Relaxed structures: Ca2NH

Films of Ca2NH were cut with (10-10) or (11-20) faces. Each has the bulk's composition, and bare surfaces. Indices refer to the conventional cell of the ordered crystal (P-3m1). The in-plane lattice was held at the bulk's, and all atoms relaxed.

The (10-10) surface of Ca2NH (P-3m1), 9.0 Å film, relaxed in PBEsol (VASP) (doubtful):
12
Lattice="3.465 0 0 0 6.0762 0 0 0 21.0144" pbc="T T F"
Ca 0 5.517 7.014
H 1.733 1.117 7.311
N 1.733 4.232 7.696
Ca 0 2.671 8.096
Ca 1.733 4.53 9.989
H 0 0 10.507
N 0 3.038 10.507
Ca 1.733 1.546 11.026
Ca 0 3.406 12.918
N 1.733 1.845 13.318
H 1.733 4.959 13.704
Ca 0 0.559 14.001

The (11-20) surface of Ca2NH (P-3m1), 10.4 Å film, relaxed in PBEsol (VASP):
24
Lattice="6.0762 0 0 0 6.0016 0 0 0 21.6759" pbc="T T F"
Ca 1.735 1.271 6.588
Ca 4.341 4.731 6.588
N 3.038 3.001 6.73
H 0 3.001 7.132
H 0 0 8.125
N 3.038 0 8.07
Ca 4.351 1.937 8.258
Ca 1.725 4.065 8.258
Ca 1.76 1.025 9.958
Ca 4.316 4.976 9.958
N 3.038 3.001 10.052
H 0 3.001 10.206
H 0 0 11.47
N 3.038 0 11.624
Ca 4.316 1.975 11.717
Ca 1.76 4.026 11.717
Ca 1.725 1.064 13.418
Ca 4.351 4.938 13.418
H 0 3.001 13.55
N 3.038 3.001 13.606
H 0 0 14.543
N 3.038 0 14.946
Ca 4.341 1.73 15.088
Ca 1.735 4.271 15.088
